Relaxed structures: Pmc21 AlGaN2(100) [wurtzite (11-20)] on Pmc21 InGaN2(010) [wurtzite (10-10)]

2 cells of AlGaN2(100) on 3 of InGaN2(010), with [010] along [001]; the film is strained by +0.3% and −1.5% in the plane and +0.4% along its normal. The learned potential PET-MAD placed the film on the substrate, for up to three pairs of terminations. DFT then relaxed up to 6 Å on each side of the interface, with the rest of the substrate held and the rest of the film rigid, and the same atoms of each slab alone.

The strained slab of Pmc21 AlGaN2(100) [wurtzite (11-20)] alone (24 Al, 24 Ga and 48 N atoms), relaxed in r2SCAN+rVV10:
96
Lattice="0 5.4497 0 -10.0234 0 0 0 0 30.72" pbc="T T F"
N -8.61 0.084 6.689
N -3.598 0.085 6.689
N -6.104 3.757 6.689
N -1.092 3.757 6.689
Al -7.863 3.916 6.904
Al -2.852 3.916 6.904
Al -5.357 5.376 6.904
Al -0.346 5.375 6.904
Ga -7.968 1.019 8.229
Ga -2.957 1.019 8.229
Ga -5.463 2.823 8.229
Ga -0.451 2.823 8.229
N -6.023 0.975 8.283
N -1.012 0.975 8.283
N -8.529 2.867 8.283
N -3.518 2.867 8.283
N -8.583 0.074 9.85
Al -5.453 0.096 9.873
N -3.571 0.074 9.85
Al -0.442 0.096 9.873
Al -7.96 3.745 9.873
Al -2.948 3.745 9.873
N -6.078 3.768 9.85
N -1.067 3.768 9.85
Ga -7.958 1.003 11.428
N -6.013 0.979 11.436
Ga -2.947 1.003 11.428
N -1.002 0.979 11.436
Ga -5.454 2.839 11.428
Ga -0.442 2.839 11.428
N -8.52 2.862 11.436
N -3.508 2.862 11.436
N -8.582 0.063 13.007
Al -5.453 0.101 13.007
N -3.57 0.063 13.007
Al -0.441 0.101 13.007
Al -7.962 3.739 13.007
Al -2.95 3.739 13.007
N -6.079 3.779 13.006
N -1.067 3.779 13.006
Ga -7.967 1.005 14.584
N -6.018 0.972 14.585
Ga -2.955 1.005 14.584
N -1.007 0.972 14.585
Ga -5.462 2.837 14.585
Ga -0.45 2.837 14.585
N -8.526 2.868 14.585
N -3.514 2.868 14.585
N -8.582 0.063 16.162
Al -5.453 0.101 16.163
N -3.57 0.063 16.162
Al -0.441 0.101 16.163
Al -7.962 3.739 16.162
Al -2.95 3.739 16.162
N -6.079 3.779 16.162
N -1.067 3.779 16.162
Ga -7.967 1.005 17.74
N -6.018 0.972 17.74
Ga -2.955 1.005 17.74
N -1.007 0.972 17.74
Ga -5.462 2.837 17.74
Ga -0.45 2.837 17.74
N -8.526 2.868 17.74
N -3.514 2.868 17.74
N -8.591 0.065 19.313
Al -5.457 0.099 19.313
N -3.579 0.065 19.313
Al -0.446 0.099 19.313
Al -7.964 3.742 19.313
Al -2.952 3.742 19.313
N -6.085 3.776 19.313
N -1.073 3.776 19.313
Ga -7.965 1.012 20.868
N -6.015 0.965 20.893
Ga -2.953 1.012 20.868
N -1.003 0.965 20.893
Ga -5.46 2.831 20.868
Ga -0.448 2.831 20.868
N -8.521 2.877 20.895
N -3.51 2.877 20.895
N -8.597 0.07 22.472
Al -5.459 0.081 22.498
N -3.585 0.07 22.472
Al -0.448 0.081 22.498
Al -7.965 3.761 22.499
N -6.09 3.772 22.472
Al -2.954 3.761 22.499
N -1.079 3.772 22.472
Ga -7.849 1.179 23.835
Ga -2.837 1.179 23.835
Ga -5.343 2.665 23.836
Ga -0.332 2.665 23.836
N -6.043 0.965 24.018
N -1.031 0.965 24.018
N -8.55 2.879 24.022
N -3.538 2.879 24.022

The interface (24 Al, 48 Ga, 24 In and 96 N atoms), relaxed in r2SCAN+rVV10:
192
Lattice="0 5.4497 0 -10.0234 0 0 0 0 53.76" pbc="T T F"
N -8.353 3.511 6.548
N -5.012 3.511 6.548
N -1.671 3.511 6.548
Ga -8.356 5.277 6.913
Ga -5.015 5.277 6.913
Ga -1.673 5.277 6.913
N -6.685 0.595 7.497
N -3.344 0.595 7.497
N -0.003 0.595 7.497
In -6.681 2.744 7.495
In -3.34 2.744 7.495
In 0.001 2.744 7.495
In -6.685 5.421 9.649
In -3.344 5.421 9.649
In -0.003 5.421 9.649
N -6.684 3.261 9.659
N -3.343 3.261 9.659
N -0.002 3.261 9.659
Ga -8.354 2.728 10.561
Ga -5.013 2.728 10.561
Ga -1.671 2.728 10.561
N -8.355 0.78 10.671
N -5.014 0.78 10.671
N -1.673 0.78 10.671
N -8.353 3.499 12.35
N -5.012 3.499 12.35
N -1.671 3.499 12.35
Ga -8.353 5.442 12.448
Ga -5.012 5.442 12.448
Ga -1.671 5.442 12.448
N -6.682 0.553 13.357
N -3.341 0.553 13.357
N 0 0.553 13.357
In -6.682 2.724 13.423
In -3.341 2.724 13.423
In 0 2.724 13.423
In -6.682 5.449 15.447
In -3.341 5.449 15.447
In 0 5.449 15.447
N -6.682 3.278 15.513
N -3.341 3.278 15.513
N 0 3.278 15.513
Ga -8.353 2.717 16.422
Ga -5.012 2.717 16.422
Ga -1.671 2.717 16.422
N -8.353 0.774 16.52
N -5.012 0.774 16.52
N -1.671 0.774 16.52
N -8.353 3.499 18.198
N -5.012 3.499 18.198
N -1.671 3.499 18.198
Ga -8.353 5.442 18.297
Ga -5.012 5.442 18.297
Ga -1.671 5.442 18.297
N -6.682 0.553 19.206
N -3.341 0.553 19.206
N 0 0.553 19.206
In -6.682 2.724 19.272
In -3.341 2.724 19.272
In 0 2.724 19.272
In -6.682 5.449 21.295
In -3.341 5.449 21.295
In 0 5.449 21.295
N -6.682 3.278 21.361
N -3.341 3.278 21.361
N 0 3.278 21.361
Ga -8.353 2.717 22.27
Ga -5.012 2.717 22.27
Ga -1.671 2.717 22.27
N -8.353 0.774 22.369
N -5.012 0.774 22.369
N -1.671 0.774 22.369
N -5.008 3.491 24.006
N -8.433 3.5 24.06
N -1.6 3.504 24.057
Ga -4.999 5.415 24.096
Ga -1.625 0.001 24.185
Ga -8.413 5.447 24.168
N -6.67 0.537 24.946
N -3.36 0.53 25.006
In -6.706 2.686 24.975
In -3.316 2.684 24.999
N -10.017 0.557 25.233
In -0.011 2.755 25.309
N -6.669 3.246 27.013
N -3.38 3.246 27.018
In -6.606 5.391 26.965
In -3.389 5.392 27.067
In -9.991 0.106 27.531
N -0.003 3.325 27.572
Ga -5.051 2.652 27.968
Ga -8.129 2.71 28.133
N -8.081 0.801 28.206
N -1.87 0.87 28.163
Ga -1.917 2.778 28.195
N -5.033 0.686 28.286
N -5.321 0.22 29.732
Ga -7.339 0.074 29.838
Ga -1.987 0.094 29.928
N -7.792 3.593 29.885
N -2.574 3.689 29.886
Ga -4.605 3.774 29.898
N -0.122 0.034 30.114
Ga -9.65 3.751 30.202
N -2.791 1.029 31.424
Al -4.66 1.067 31.37
N -7.737 1.018 31.483
Al -7.117 2.787 31.451
N -5.249 2.848 31.493
Al -2.151 2.795 31.478
Al -9.61 0.961 31.563
N -0.284 2.683 31.582
Ga -7.119 0.082 33.05
Ga -2.141 0.102 33.031
N -5.183 0.159 32.987
N -7.702 3.672 33.037
N -0.191 0.102 33.121
Ga -9.648 3.707 33.115
Ga -4.627 3.743 33.066
N -2.688 3.687 33.054
N -7.758 1.031 34.623
Al -4.64 1.011 34.607
N -2.763 1.034 34.618
Al -7.137 2.809 34.625
N -5.261 2.789 34.63
Al -2.135 2.808 34.631
Al -9.64 0.998 34.654
N -0.255 2.761 34.657
Ga -7.141 0.1 36.206
N -5.193 0.13 36.206
Ga -2.129 0.1 36.206
N -0.181 0.13 36.206
Ga -9.646 3.717 36.206
N -7.697 3.684 36.206
Ga -4.634 3.717 36.206
N -2.686 3.684 36.206
Al -9.64 1.002 37.784
N -7.758 1.042 37.783
Al -4.629 1.002 37.784
N -2.746 1.042 37.783
Al -7.132 2.814 37.784
N -5.249 2.775 37.783
Al -2.12 2.814 37.784
N -0.237 2.775 37.783
Ga -7.141 0.1 39.361
N -5.193 0.13 39.362
Ga -2.129 0.1 39.361
N -0.181 0.13 39.362
Ga -9.646 3.717 39.361
N -7.697 3.684 39.362
Ga -4.634 3.717 39.361
N -2.686 3.684 39.362
Al -9.64 1.002 40.939
N -7.758 1.042 40.939
Al -4.629 1.002 40.939
N -2.746 1.042 40.939
Al -7.132 2.814 40.94
N -5.249 2.775 40.939
Al -2.12 2.814 40.94
N -0.237 2.775 40.939
Ga -7.136 0.099 42.514
N -5.19 0.127 42.51
Ga -2.125 0.099 42.514
N -0.178 0.127 42.51
Ga -9.642 3.717 42.514
N -7.694 3.69 42.51
Ga -4.63 3.717 42.514
N -2.682 3.69 42.51
Al -9.637 1.008 44.068
N -7.755 1.03 44.093
Al -4.625 1.008 44.068
N -2.743 1.03 44.093
Al -7.13 2.808 44.068
N -5.248 2.786 44.093
Al -2.119 2.808 44.068
N -0.237 2.786 44.093
Ga -7.142 0.087 45.714
N -5.199 0.126 45.66
Ga -2.13 0.087 45.714
N -0.187 0.126 45.66
Ga -9.648 3.731 45.713
N -7.703 3.691 45.66
Ga -4.637 3.731 45.713
N -2.692 3.691 45.66
Al -9.545 1.179 47.028
Al -4.534 1.179 47.028
Al -7.038 2.638 47.028
Al -2.027 2.638 47.028
N -7.788 1.024 47.247
N -2.776 1.024 47.247
N -5.282 2.794 47.248
N -0.27 2.794 47.248

The strained slab of Pmc21 AlGaN2(100) [wurtzite (11-20)] alone (24 Al, 24 Ga and 48 N atoms), relaxed in r2SCAN+rVV10:
96
Lattice="0 5.4497 0 -10.0234 0 0 0 0 30.72" pbc="T T F"
N -5.234 0.114 6.699
N -0.223 0.114 6.699
N -7.74 3.668 6.699
N -2.728 3.668 6.699
Ga -9.551 3.859 6.867
Ga -4.54 3.859 6.867
Ga -7.046 5.373 6.867
Ga -2.034 5.373 6.867
Al -9.663 1 8.216
N -7.79 1.022 8.247
Al -4.652 1 8.216
N -2.778 1.022 8.247
Al -7.157 2.781 8.217
N -5.284 2.759 8.247
Al -2.146 2.781 8.217
N -0.272 2.759 8.247
Ga -7.149 0.076 9.842
N -5.203 0.12 9.83
Ga -2.138 0.076 9.842
N -0.191 0.12 9.83
Ga -9.655 3.706 9.842
N -7.709 3.662 9.83
Ga -4.643 3.706 9.842
N -2.697 3.662 9.83
Al -9.659 0.988 11.403
N -7.78 1.021 11.406
Al -4.647 0.988 11.403
N -2.769 1.021 11.406
Al -7.153 2.794 11.403
N -5.274 2.761 11.406
Al -2.141 2.794 11.403
N -0.262 2.761 11.406
Ga -7.154 0.083 12.98
N -5.206 0.114 12.98
Ga -2.142 0.083 12.98
N -0.195 0.114 12.98
Ga -9.659 3.7 12.98
N -7.71 3.668 12.98
Ga -4.647 3.7 12.98
N -2.699 3.668 12.98
Al -9.653 0.985 14.558
N -7.771 1.025 14.557
Al -4.642 0.985 14.558
N -2.759 1.025 14.557
Al -7.145 2.797 14.558
N -5.262 2.758 14.557
Al -2.133 2.797 14.558
N -0.25 2.758 14.557
Ga -7.154 0.083 16.135
N -5.206 0.114 16.136
Ga -2.142 0.083 16.135
N -0.195 0.114 16.136
Ga -9.659 3.7 16.135
N -7.71 3.668 16.136
Ga -4.647 3.7 16.135
N -2.699 3.668 16.136
Al -9.653 0.985 17.713
N -7.771 1.025 17.713
Al -4.642 0.985 17.713
N -2.759 1.025 17.713
Al -7.145 2.797 17.713
N -5.262 2.758 17.713
Al -2.133 2.797 17.713
N -0.25 2.758 17.713
Ga -7.149 0.082 19.287
N -5.203 0.11 19.284
Ga -2.138 0.082 19.287
N -0.191 0.11 19.284
Ga -9.655 3.7 19.288
N -7.707 3.673 19.284
Ga -4.643 3.7 19.288
N -2.695 3.673 19.284
Al -9.65 0.991 20.841
Al -4.638 0.991 20.841
Al -7.143 2.791 20.841
Al -2.132 2.791 20.841
N -7.768 1.013 20.867
N -2.756 1.013 20.867
N -5.261 2.77 20.867
N -0.25 2.77 20.867
N -5.212 0.109 22.434
N -0.2 0.109 22.434
N -7.716 3.674 22.434
N -2.704 3.674 22.434
Ga -7.155 0.07 22.488
Ga -2.143 0.07 22.488
Ga -9.661 3.714 22.487
Ga -4.65 3.714 22.487
Al -9.558 1.162 23.802
Al -4.547 1.162 23.802
Al -7.051 2.621 23.802
Al -2.04 2.621 23.802
N -7.801 1.007 24.021
N -2.789 1.007 24.021
N -5.295 2.777 24.021
N -0.283 2.777 24.021

The interface (24 Al, 48 Ga, 24 In and 96 N atoms), relaxed in r2SCAN+rVV10:
192
Lattice="0 5.4497 0 -10.0234 0 0 0 0 53.76" pbc="T T F"
N -10.022 3.218 6.585
N -6.681 3.218 6.585
N -3.34 3.218 6.585
In -6.683 5.247 6.811
In -3.342 5.247 6.811
In -0.001 5.247 6.811
Ga -8.351 2.714 7.423
Ga -5.01 2.714 7.423
Ga -1.669 2.714 7.423
N -8.354 0.776 7.625
N -5.013 0.776 7.625
N -1.672 0.776 7.625
N -8.353 3.503 9.277
N -5.012 3.503 9.277
N -1.671 3.503 9.277
Ga -8.353 5.433 9.449
Ga -5.011 5.433 9.449
Ga -1.67 5.433 9.449
N -6.682 0.567 10.301
N -3.341 0.567 10.301
N 0 0.567 10.301
In -6.682 2.741 10.346
In -3.341 2.741 10.346
In 0 2.741 10.346
N -6.682 3.278 12.448
N -3.341 3.278 12.448
N 0 3.278 12.448
In -6.682 5.449 12.382
In -3.341 5.449 12.382
In 0 5.449 12.382
Ga -8.353 2.717 13.357
Ga -5.012 2.717 13.357
Ga -1.671 2.717 13.357
N -8.353 0.774 13.456
N -5.012 0.774 13.456
N -1.671 0.774 13.456
N -8.353 3.499 15.134
N -5.012 3.499 15.134
N -1.671 3.499 15.134
Ga -8.353 5.442 15.232
Ga -5.012 5.442 15.232
Ga -1.671 5.442 15.232
N -6.682 0.553 16.141
N -3.341 0.553 16.141
N 0 0.553 16.141
In -6.682 2.724 16.207
In -3.341 2.724 16.207
In 0 2.724 16.207
In -6.682 5.449 18.231
In -3.341 5.449 18.231
In 0 5.449 18.231
N -6.682 3.278 18.297
N -3.341 3.278 18.297
N 0 3.278 18.297
Ga -8.353 2.717 19.206
Ga -5.012 2.717 19.206
Ga -1.671 2.717 19.206
N -8.353 0.774 19.304
N -5.012 0.774 19.304
N -1.671 0.774 19.304
N -8.353 3.499 20.982
N -5.012 3.499 20.982
N -1.671 3.499 20.982
Ga -8.353 5.442 21.081
Ga -5.012 5.442 21.081
Ga -1.671 5.442 21.081
N -6.682 0.553 21.99
N -3.341 0.553 21.99
N 0 0.553 21.99
In -6.682 2.724 22.056
In -3.341 2.724 22.056
In 0 2.724 22.056
In -6.589 0.009 24.105
In -3.431 0.005 24.101
In -0.001 0.022 24.07
N -6.61 3.288 24.148
N -0.011 3.301 24.114
N -3.427 3.283 24.157
Ga -8.317 2.736 24.935
Ga -1.719 2.727 24.941
N -8.296 0.809 25.022
N -1.73 0.799 25.039
Ga -5.028 2.706 25.193
N -5.002 0.757 25.402
N -8.307 3.583 26.664
N -1.75 3.561 26.686
Ga -1.676 0.043 26.832
Ga -8.342 0.063 26.82
N -5.042 3.47 27.068
Ga -4.996 5.438 27.294
N -10.017 0.722 27.379
In -0.011 2.734 27.486
In -3.223 2.635 27.902
N -6.867 0.573 27.978
In -6.864 2.721 27.957
N -3.129 0.499 28.06
N -7.785 3.557 29.817
Al -2.345 5.3 29.765
Al -7.062 5.35 29.773
N -2.91 3.474 29.872
N -0.517 5.172 29.98
N -5.282 5.255 30.029
Al -9.614 3.676 30.136
Al -4.64 3.663 30.31
Ga -9.754 0.731 31.38
N -7.793 0.722 31.36
N -2.772 0.735 31.433
Ga -7.247 2.579 31.441
Ga -2.179 2.569 31.415
Ga -4.694 0.769 31.52
N -0.239 2.59 31.479
N -5.322 2.581 31.579
N -7.861 3.529 33.019
N -2.837 3.524 33.009
Al -7.235 5.311 32.992
Al -2.193 5.304 33.002
N -0.317 5.271 33.037
Al -9.737 3.495 33.071
Al -4.719 3.502 33.124
N -5.354 5.264 33.085
N -7.783 0.73 34.593
N -2.765 0.726 34.599
Ga -9.729 0.753 34.609
Ga -4.712 0.755 34.631
Ga -7.233 2.592 34.61
N -5.287 2.606 34.648
Ga -2.214 2.59 34.607
N -0.271 2.614 34.624
Al -9.735 3.495 36.19
N -7.852 3.535 36.19
Al -4.723 3.495 36.19
N -2.841 3.535 36.19
Al -7.226 5.307 36.191
N -5.343 5.269 36.19
Al -2.215 5.307 36.191
N -0.332 5.269 36.19
N -7.792 0.728 37.768
N -2.78 0.728 37.768
Ga -9.741 0.76 37.768
Ga -4.729 0.76 37.768
Ga -7.236 2.593 37.768
N -5.288 2.624 37.768
Ga -2.224 2.593 37.768
N -0.276 2.624 37.768
Al -9.735 3.495 39.346
N -7.852 3.535 39.345
Al -4.723 3.495 39.346
N -2.841 3.535 39.345
Al -7.226 5.307 39.346
N -5.343 5.269 39.346
Al -2.215 5.307 39.346
N -0.332 5.269 39.346
N -7.792 0.728 40.924
N -2.78 0.728 40.924
Ga -9.741 0.76 40.923
Ga -4.729 0.76 40.923
Ga -7.236 2.593 40.923
N -5.288 2.624 40.924
Ga -2.224 2.593 40.923
N -0.276 2.624 40.924
Al -9.737 3.498 42.496
N -7.859 3.531 42.497
Al -4.726 3.498 42.496
N -2.847 3.531 42.497
Al -7.231 5.304 42.496
N -5.353 5.271 42.497
Al -2.219 5.304 42.496
N -0.341 5.271 42.497
N -7.789 0.721 44.076
N -2.777 0.721 44.076
Ga -9.739 0.767 44.051
Ga -4.727 0.767 44.051
Ga -7.233 2.587 44.052
N -5.284 2.632 44.078
Ga -2.221 2.587 44.052
N -0.272 2.632 44.078
Al -9.739 3.517 45.682
N -7.864 3.528 45.655
Al -4.727 3.517 45.682
N -2.852 3.528 45.655
Al -7.233 5.287 45.682
N -5.359 5.276 45.656
Al -2.221 5.287 45.682
N -0.347 5.276 45.656
Ga -9.622 0.934 47.019
Ga -4.611 0.934 47.019
Ga -7.117 2.421 47.019
Ga -2.105 2.421 47.019
N -7.817 0.72 47.202
N -2.805 0.72 47.202
N -5.311 2.635 47.206
N -0.3 2.635 47.206
